Relaxed structures from a DFT study of one Sr atom on free-standing monolayer 1H-MoS2 with one Mo vacancy

They can include metastable forms and reference structures, such as a clean host or a free molecule. Learned potentials proposed many of the starting structures, and made any amorphous part.

A slab (Mo26S54Sr), relaxed in r2SCAN+rVV10:
81
Lattice="14.2758 8.2421 0 -14.2758 8.2421 0 0 0 17" pbc="T T F"
S -0.006 1.966 5.984
S -7.902 4.566 6.127
S -4.745 4.584 6.124
S -1.593 4.643 6.115
S 1.588 4.646 6.11
S 4.743 4.585 6.12
S 7.903 4.567 6.128
S -9.474 7.3 6.136
S -6.334 7.322 6.128
S 6.334 7.322 6.127
S 9.483 7.304 6.142
S -3.171 7.358 6.133
S -0.002 7.375 6.131
S 3.168 7.358 6.13
S -11.115 10.039 6.102
S 11.109 10.039 6.11
S -7.949 10.07 6.128
S -4.777 10.076 6.137
S -1.579 10.118 6.15
S 1.574 10.118 6.148
S 4.776 10.075 6.134
S 7.948 10.07 6.13
S -3.214 12.805 6.155
S 3.212 12.805 6.151
S -0.001 12.924 6.206
S -1.644 15.526 6.199
S 1.666 15.52 6.176
Mo -1.563 2.747 7.595
Mo 1.555 2.751 7.589
Mo -4.734 2.75 7.68
Mo 4.731 2.749 7.673
Mo -9.47 5.472 7.697
Mo -6.328 5.489 7.688
Mo -3.185 5.526 7.684
Mo -0.001 5.544 7.673
Mo 3.182 5.525 7.681
Mo 6.325 5.489 7.686
Mo 9.469 5.472 7.701
Mo -11.066 8.207 7.681
Mo -7.911 8.236 7.688
Mo -4.764 8.248 7.692
Mo 4.762 8.247 7.69
Mo 7.91 8.235 7.689
Mo 11.066 8.215 7.7
Mo -1.586 8.275 7.697
Mo 1.584 8.275 7.695
Mo -6.373 10.986 7.69
Mo -3.198 10.979 7.704
Mo -0.002 11.038 7.717
Mo 3.196 10.978 7.699
Mo 6.37 10.985 7.69
Mo -1.689 13.778 7.738
Mo 1.686 13.772 7.738
S 0 1.498 8.906
S -3.126 1.821 9.219
S 3.12 1.814 9.205
S -4.749 4.578 9.241
S -1.599 4.589 9.207
S 1.596 4.588 9.206
S 4.745 4.575 9.236
S -9.476 7.312 9.244
S -6.337 7.32 9.249
S 3.173 7.349 9.244
S 6.333 7.319 9.247
S 9.469 7.311 9.25
S -3.175 7.351 9.248
S -0.001 7.361 9.248
S -7.963 10.073 9.239
S 7.957 10.071 9.241
S -7.894 4.565 9.254
S 7.89 4.565 9.254
S 12.533 7.235 9.336
S -4.79 10.069 9.253
S -1.588 10.104 9.262
S 1.587 10.104 9.259
S 4.786 10.068 9.25
S -3.247 12.785 9.271
S 3.246 12.782 9.265
S 0 12.902 9.26
S 1.734 15.474 9.32
Sr -0.003 3.151 11.016

A slab (Mo26S54Sr), relaxed in r2SCAN+rVV10:
81
Lattice="14.2758 8.2421 0 -14.2758 8.2421 0 0 0 17" pbc="T T F"
S -7.902 4.567 6.009
S -4.736 4.564 6.026
S 4.734 4.565 6.026
S 7.9 4.567 6.009
S -9.488 7.321 6.036
S -6.33 7.313 6.006
S -3.161 7.335 6.012
S -0.001 7.339 6.021
S 3.159 7.336 6.012
S 6.328 7.313 6.006
S 9.486 7.321 6.036
S -7.958 10.072 6.022
S -4.778 10.065 6.005
S -1.578 10.096 6.014
S 1.576 10.096 6.014
S 4.776 10.066 6.004
S 7.955 10.072 6.022
S -3.223 12.793 6.02
S 3.221 12.793 6.02
S -3.124 1.815 6.087
S 3.122 1.815 6.087
S -1.58 4.583 6.065
S 1.578 4.583 6.064
S 12.632 7.292 6.148
S -0.001 12.896 6.054
S 1.641 15.534 6.149
S -0.001 1.779 6.271
Mo -4.747 2.745 7.601
Mo 4.745 2.745 7.601
Mo -9.47 5.471 7.581
Mo -6.326 5.485 7.572
Mo -3.177 5.523 7.587
Mo -0.001 5.535 7.608
Mo 3.174 5.523 7.587
Mo 6.324 5.485 7.572
Mo 9.468 5.471 7.581
Mo -11.037 8.219 7.633
Mo -7.896 8.235 7.574
Mo -4.756 8.24 7.563
Mo 4.754 8.24 7.563
Mo 7.894 8.235 7.574
Mo 11.035 8.219 7.633
Mo -1.583 8.265 7.572
Mo 1.581 8.265 7.572
Mo -6.363 10.982 7.568
Mo -3.196 10.967 7.569
Mo -0.001 11.019 7.578
Mo 3.193 10.967 7.569
Mo 6.361 10.982 7.568
Mo -1.689 13.733 7.59
Mo 1.687 13.733 7.59
Mo -1.577 2.795 7.667
Mo 1.574 2.795 7.667
S -7.896 4.559 9.134
S -4.753 4.587 9.144
S 4.751 4.587 9.143
S 7.894 4.559 9.134
S -9.424 7.298 9.148
S -6.319 7.317 9.128
S 6.317 7.317 9.128
S 9.422 7.298 9.148
S -3.172 7.358 9.131
S -0.001 7.373 9.143
S 3.169 7.358 9.131
S -7.927 10.066 9.136
S -4.778 10.06 9.124
S -1.586 10.094 9.129
S 1.584 10.094 9.129
S 4.776 10.06 9.124
S 7.925 10.066 9.136
S -3.245 12.763 9.137
S 3.243 12.763 9.137
S -0.001 12.88 9.117
S -1.608 4.667 9.171
S 1.606 4.667 9.171
S -11.095 10.069 9.18
S 11.093 10.068 9.181
S -0.001 2.104 9.345
S -12.457 7.196 9.251
S 12.455 7.196 9.25
Sr -0.002 16.438 10.996

A slab (Mo26S54Sr), relaxed in r2SCAN+rVV10:
81
Lattice="14.2758 8.2421 0 -14.2758 8.2421 0 0 0 17" pbc="T T F"
S -0.001 2.2 6.88
S -7.866 4.541 6.933
S 7.864 4.541 6.933
S -4.733 4.565 6.94
S 4.73 4.565 6.94
S -1.608 4.723 6.93
S 1.606 4.723 6.93
S -12.372 7.142 6.88
S 12.37 7.142 6.88
S -9.383 7.272 6.93
S -6.306 7.301 6.934
S 6.304 7.301 6.934
S 9.381 7.272 6.93
S -3.172 7.373 6.934
S -0.001 7.402 6.933
S 3.17 7.373 6.934
S -7.958 10.057 6.94
S -4.801 10.052 6.935
S -1.589 10.104 6.94
S 1.587 10.104 6.94
S 4.799 10.052 6.935
S 7.955 10.057 6.94
S -3.288 12.73 6.93
S 3.286 12.731 6.93
S -3.125 1.804 6.977
S 3.123 1.803 6.977
S -0.001 12.877 6.977
Sr -0.001 0 8.501
Mo -4.735 2.733 8.5
Mo 4.733 2.733 8.5
Mo -1.586 2.934 8.5
Mo 1.584 2.934 8.5
Mo -9.426 5.441 8.5
Mo 9.424 5.441 8.499
Mo -6.305 5.473 8.499
Mo 6.303 5.473 8.499
Mo -3.185 5.559 8.5
Mo -0.001 5.601 8.5
Mo 3.183 5.559 8.5
Mo -10.943 8.147 8.5
Mo 10.941 8.147 8.5
Mo -7.871 8.22 8.5
Mo -4.76 8.242 8.499
Mo 4.757 8.242 8.499
Mo 7.869 8.22 8.499
Mo -1.589 8.288 8.499
Mo 1.587 8.288 8.499
Mo -3.223 10.947 8.5
Mo 3.221 10.947 8.499
Mo -6.385 10.965 8.5
Mo -0.001 11.018 8.499
Mo 6.383 10.965 8.5
Mo -1.751 13.645 8.499
Mo 1.748 13.644 8.5
S -3.125 1.804 10.023
S 3.123 1.804 10.022
S -0.001 12.877 10.022
S -0.001 2.201 10.12
S -7.866 4.541 10.066
S 7.864 4.541 10.066
S -4.733 4.565 10.059
S 4.73 4.565 10.059
S -1.608 4.723 10.069
S 1.606 4.723 10.069
S -12.371 7.141 10.12
S 12.369 7.141 10.12
S -9.383 7.272 10.069
S -6.306 7.301 10.065
S 6.304 7.301 10.065
S 9.381 7.272 10.069
S -3.172 7.373 10.064
S -0.001 7.402 10.066
S 3.17 7.373 10.065
S -7.958 10.057 10.059
S -4.801 10.051 10.065
S -1.589 10.104 10.059
S 1.587 10.104 10.059
S 4.799 10.052 10.064
S 7.955 10.057 10.059
S -3.288 12.73 10.069
S 3.286 12.73 10.069

A slab (Mo26S54), relaxed in r2SCAN+rVV10:
80
Lattice="14.2758 8.2421 0 -14.2758 8.2421 0 0 0 17" pbc="T T F"
S -7.907 4.567 6.927
S -4.743 4.567 6.938
S 4.74 4.567 6.937
S 7.903 4.567 6.927
S -12.6 7.275 6.891
S -9.486 7.314 6.936
S -6.334 7.316 6.933
S -3.17 7.339 6.935
S -0.002 7.347 6.932
S 3.166 7.339 6.935
S 6.33 7.316 6.933
S 9.482 7.314 6.937
S 12.598 7.275 6.894
S -7.953 10.07 6.934
S -4.778 10.069 6.931
S -1.588 10.088 6.925
S 1.584 10.088 6.925
S 4.775 10.069 6.931
S 7.95 10.07 6.934
S -3.215 12.796 6.927
S 3.211 12.795 6.926
S -0.002 12.863 6.916
S -3.127 1.812 6.958
S 3.124 1.812 6.957
S -0.002 1.881 6.97
S -1.587 4.608 6.955
S 1.584 4.607 6.955
Mo -4.736 2.735 8.497
Mo 4.732 2.735 8.497
Mo -1.54 2.771 8.517
Mo 1.536 2.771 8.517
Mo -9.488 5.478 8.483
Mo -6.333 5.483 8.492
Mo -3.179 5.515 8.497
Mo -0.002 5.532 8.502
Mo 3.176 5.514 8.497
Mo 6.329 5.483 8.492
Mo 9.484 5.478 8.484
Mo -11.109 8.191 8.491
Mo -7.914 8.239 8.489
Mo -4.76 8.244 8.491
Mo 4.756 8.244 8.491
Mo 7.91 8.239 8.489
Mo 11.104 8.191 8.493
Mo -1.583 8.262 8.49
Mo 1.58 8.263 8.49
Mo -6.365 10.986 8.49
Mo -3.188 10.977 8.484
Mo -0.002 11.02 8.475
Mo 3.184 10.978 8.484
Mo 6.361 10.986 8.49
Mo -1.632 13.769 8.457
Mo 1.629 13.769 8.456
S -7.914 4.568 10.05
S -12.634 7.297 10.029
S -9.487 7.309 10.036
S -6.336 7.318 10.048
S 6.332 7.318 10.049
S 9.482 7.309 10.037
S 12.629 7.296 10.032
S -11.141 10.048 10.047
S 11.138 10.049 10.048
S -7.948 10.067 10.05
S -4.773 10.073 10.046
S -1.582 10.099 10.041
S 1.578 10.1 10.041
S 4.769 10.073 10.046
S 7.944 10.067 10.05
S -3.195 12.81 10.027
S 3.191 12.81 10.026
S -0.002 12.88 10.006
S -0.002 1.954 10.109
S -4.748 4.57 10.053
S -1.593 4.626 10.055
S 1.59 4.625 10.055
S 4.745 4.569 10.053
S 7.911 4.568 10.05
S -3.17 7.347 10.05
S 3.166 7.347 10.05
S -0.002 7.359 10.055
